Relaxed structures from a DFT study of a free-standing 0.63 nm diameter [111] nanowire of TiN (Fm-3m); 24 atoms per repeat

They can include metastable forms, forms that only their symmetry keeps from distorting, and reference structures, such as a clean host or a free molecule. Many lattices were held, and may come from another functional.

A wire (12 N and 12 Ti atoms), relaxed in PBEsol:
24
Lattice="7.3346 0 0 0 16.3 0 0 -8.15 14.1162" pbc="T F F"
N 1.223 4.075 5.077
N 5.974 2.375 5.218
Ti 2.277 2.465 5.229
Ti 0.168 5.685 5.229
N 3.805 5.776 5.218
Ti 4.889 4.075 5.272
N 1.361 1.631 6.506
N 3.667 3.165 6.533
N 6.112 4.985 6.532
N 1.084 6.519 6.506
Ti 5.057 1.686 6.578
Ti 0 3.199 6.552
Ti 2.445 4.951 6.553
Ti 4.722 6.464 6.578
N 6.112 2.359 8.049
Ti 2.445 2.528 7.951
Ti 0 5.622 7.951
N 3.667 5.791 8.049
N 1.222 4.075 8.109
Ti 4.89 4.075 8.069
Ti 7.167 3.296 9.367
Ti 2.613 4.854 9.367
N 3.529 3.332 9.451
N 6.251 4.819 9.451

A wire (12 N and 12 Ti atoms), relaxed in r2SCAN:
24
Lattice="7.3346 0 0 0 16.3 0 0 -8.15 14.1162" pbc="T F F"
N 1.221 4.076 5.077
Ti 2.28 2.44 5.222
N 5.978 2.371 5.204
Ti 4.891 4.075 5.244
Ti 0.161 5.71 5.222
N 3.802 5.779 5.204
N 1.357 1.617 6.509
Ti 0 3.185 6.544
N 3.667 3.165 6.533
Ti 2.444 4.966 6.543
N 6.112 4.985 6.534
N 1.087 6.533 6.508
Ti 5.055 1.667 6.561
Ti 4.725 6.483 6.561
N 6.113 2.359 8.049
Ti 2.444 2.503 7.965
Ti 0 5.647 7.966
N 3.668 5.79 8.048
N 1.223 4.076 8.108
Ti 4.891 4.074 8.087
Ti 7.173 3.302 9.392
Ti 2.61 4.848 9.392
N 3.533 3.321 9.46
N 6.247 4.828 9.462

A wire (12 N and 12 Ti atoms, net moment 4.4 μB), relaxed in r2SCAN:
24
Lattice="7.3346 0 0 0 16.3 0 0 -8.15 14.1162" pbc="T F F"
N 1.222 4.075 5.062
N 5.979 2.372 5.231
Ti 2.295 2.465 5.207
Ti 4.891 4.076 5.212
Ti 0.151 5.686 5.206
N 3.799 5.778 5.23
N 1.355 1.642 6.497
Ti 0 3.161 6.531
N 3.667 3.18 6.541
Ti 2.445 4.987 6.531
N 6.112 4.972 6.54
N 1.09 6.509 6.497
Ti 5.039 1.666 6.589
Ti 4.737 6.485 6.588
Ti 2.444 2.477 7.982
Ti 0 5.673 7.981
N 6.112 2.346 8.056
N 1.223 4.075 8.094
Ti 4.89 4.075 8.111
N 3.668 5.804 8.056
N 3.536 3.343 9.447
Ti 7.183 3.275 9.379
N 6.245 4.806 9.447
Ti 2.599 4.874 9.38
